Relaxed structures from a DFT study of 4H-SiC (P63mc) with Ga on 2.08% of the Si sites (1.0×10²¹ cm⁻³); periodic array of neutral dopants, site beside 4 C (hexagonal), at the undoped r2SCAN lattice

They can include metastable forms, forms that only their symmetry keeps from distorting, and reference structures, such as a clean host or a free molecule. Many lattices were held, and may come from another functional.

A doped cell (48 C, 1 Ga and 47 Si atoms), relaxed in r2SCAN on the undoped crystal's lattice:
96
Lattice="0 0 -10.0772 -9.2335 -5.3309 0 -9.2335 5.3309 0" pbc="T T T"
Si -9.221 -5.324 -10.075
Si -10.772 -2.67 -10.075
Si -4.613 -2.663 -10.075
Si -3.09 0.007 -10.075
Si -10.772 2.651 -10.075
Si -7.698 2.668 -10.075
C -9.143 -5.279 -8.226
C -13.863 -2.653 -8.189
C -10.772 -2.671 -8.188
C -7.682 -2.653 -8.189
C -4.612 -2.663 -8.188
C -15.372 0.005 -8.189
C -12.315 -0.017 -8.189
C -9.229 -0.017 -8.189
C -6.173 0.005 -8.189
C -3.168 0.052 -8.226
C -10.772 2.561 -8.226
C -7.7 2.668 -8.188
Si -9.22 -3.555 -7.563
Si -6.15 -3.55 -7.558
Si -16.922 -0.876 -7.563
Si -13.85 -0.888 -7.557
Si -10.772 -0.896 -7.558
Si -7.695 -0.888 -7.557
Si -4.623 -0.876 -7.563
Ga -1.539 -0.888 -7.552
Si -12.304 1.766 -7.563
Si -9.241 1.766 -7.563
Si -6.162 1.781 -7.558
Si -3.091 1.776 -7.563
C -9.232 -3.556 -5.664
C -6.154 -3.553 -5.663
C -16.928 -0.886 -5.664
C -13.85 -0.888 -5.664
C -10.772 -0.89 -5.663
C -7.695 -0.888 -5.664
C -4.616 -0.886 -5.664
C -12.309 1.776 -5.664
C -9.236 1.776 -5.664
C -6.157 1.778 -5.663
C -3.08 1.775 -5.664
C -1.539 -0.888 -5.553
Si -10.772 -2.669 -5.043
Si -7.695 -2.666 -5.041
Si -4.613 -2.663 -5.043
Si -15.39 0 -5.041
Si -12.311 0.001 -5.041
Si -9.234 0.001 -5.041
Si -6.155 0 -5.041
Si -3.073 -0.003 -5.024
Si -0.005 -0.003 -5.024
Si -10.772 2.671 -5.024
Si -7.698 2.667 -5.043
Si -4.616 2.665 -5.041
C -10.772 -2.667 -3.152
C -7.692 -2.663 -3.153
C -4.615 -2.665 -3.152
C -15.386 0.001 -3.153
C -12.312 -0.004 -3.153
C -9.233 -0.004 -3.153
C -6.159 0.001 -3.153
C -7.696 2.666 -3.152
C -4.619 2.668 -3.153
C -9.223 -5.325 -3.134
C -3.088 0.006 -3.134
C -10.772 2.654 -3.134
Si -7.687 -4.438 -2.519
Si -12.312 -1.78 -2.521
Si -9.233 -1.78 -2.521
Si -6.154 -1.775 -2.521
Si -3.077 -1.776 -2.513
Si -13.848 0.889 -2.521
Si -10.772 0.88 -2.519
Si -7.697 0.889 -2.521
Si -4.625 0.893 -2.519
Si -1.539 0.887 -2.513
Si -9.234 3.554 -2.513
Si -6.157 3.556 -2.521
C -7.681 -4.435 -0.635
C -15.392 -1.774 -0.626
C -12.313 -1.781 -0.626
C -9.232 -1.781 -0.626
C -6.153 -1.774 -0.626
C -3.077 -1.777 -0.621
C -13.846 0.889 -0.626
C -10.772 0.873 -0.635
C -7.699 0.889 -0.626
C -4.63 0.896 -0.635
C -1.539 0.888 -0.621
C -9.234 3.554 -0.621
Si -7.69 -2.664 0.001
Si -15.386 0.003 0.001
Si -12.31 -0.005 0.001
Si -9.235 -0.005 0.001
Si -6.159 0.003 0.001
Si -4.621 2.667 0.001

A doped cell (48 C, 1 Ga and 47 Si atoms), relaxed in r2SCAN on the undoped crystal's lattice:
96
Lattice="0 0 -10.0772 -9.2335 -5.3309 0 -9.2335 5.3309 0" pbc="T T T"
Si -12.311 0 -10.074
Si -6.156 0 -10.074
Ga 0 0 -10.067
C -10.772 -2.666 -8.189
C -7.695 -2.666 -8.189
C -4.616 -2.665 -8.191
C -15.389 0 -8.189
C -12.311 0 -8.188
C -9.233 -0.001 -8.191
C -6.156 0 -8.188
C -3.078 0 -8.189
C -10.772 2.666 -8.189
C -7.695 2.666 -8.189
C -4.617 2.666 -8.191
C 0 0 -8.072
Si -6.157 -3.555 -7.56
Si -13.852 -0.888 -7.559
Si -10.772 -0.89 -7.559
Si -7.695 -0.89 -7.559
Si -4.615 -0.888 -7.559
Si -12.31 1.778 -7.559
Si -9.233 1.779 -7.56
Si -6.157 1.778 -7.559
Si -3.076 1.776 -7.56
Si -9.233 -3.559 -7.543
Si -1.535 -0.886 -7.543
Si -7.699 4.445 -7.543
C -6.156 -3.554 -5.664
C -13.847 -0.89 -5.666
C -10.772 -0.885 -5.666
C -7.694 -0.885 -5.666
C -4.619 -0.89 -5.666
C -12.314 1.775 -5.666
C -9.233 1.778 -5.664
C -6.153 1.775 -5.666
C -3.077 1.777 -5.664
C -9.233 -3.543 -5.646
C -1.549 -0.894 -5.646
C -7.685 4.437 -5.646
Si -10.773 -2.661 -5.038
Si -7.694 -2.661 -5.038
Si -4.618 -2.666 -5.04
Si -15.385 -0.002 -5.038
Si -12.311 0 -5.042
Si -9.233 0.002 -5.04
Si -6.156 0 -5.042
Si -3.082 -0.002 -5.038
Si 0 0 -5.033
Si -10.776 2.663 -5.038
Si -7.691 2.663 -5.038
Si -4.615 2.665 -5.04
C -10.775 -2.658 -3.156
C -7.692 -2.658 -3.156
C -4.617 -2.666 -3.152
C -15.381 -0.002 -3.156
C -12.311 0 -3.154
C -9.233 0.001 -3.152
C -6.156 0 -3.154
C -3.086 -0.002 -3.156
C -10.778 2.66 -3.156
C -7.689 2.66 -3.156
C -4.616 2.665 -3.152
C 0 0 -3.139
Si -7.682 -4.435 -2.516
Si -12.313 -1.775 -2.517
Si -9.233 -1.778 -2.521
Si -6.154 -1.775 -2.517
Si -3.077 -1.776 -2.521
Si -13.848 0.889 -2.517
Si -10.773 0.886 -2.517
Si -7.693 0.886 -2.517
Si -4.619 0.889 -2.517
Si -1.552 0.896 -2.516
Si -9.233 3.539 -2.516
Si -6.157 3.555 -2.521
C -7.604 -4.39 -0.662
C -1.63 0.941 -0.662
C -9.233 3.449 -0.662
C -12.322 -1.764 -0.624
C -9.233 -1.78 -0.627
C -6.145 -1.764 -0.624
C -3.075 -1.775 -0.627
C -13.834 0.891 -0.624
C -10.778 0.873 -0.624
C -7.689 0.873 -0.624
C -4.633 0.891 -0.624
C -6.158 3.556 -0.627
Si -10.783 -2.665 -0.005
Si -7.684 -2.665 -0.005
Si -4.613 -2.663 -0.002
Si -15.384 0.009 -0.005
Si -9.233 -0.005 -0.002
Si -3.083 0.009 -0.005
Si -10.767 2.656 -0.005
Si -7.7 2.656 -0.005
Si -4.621 2.668 -0.002
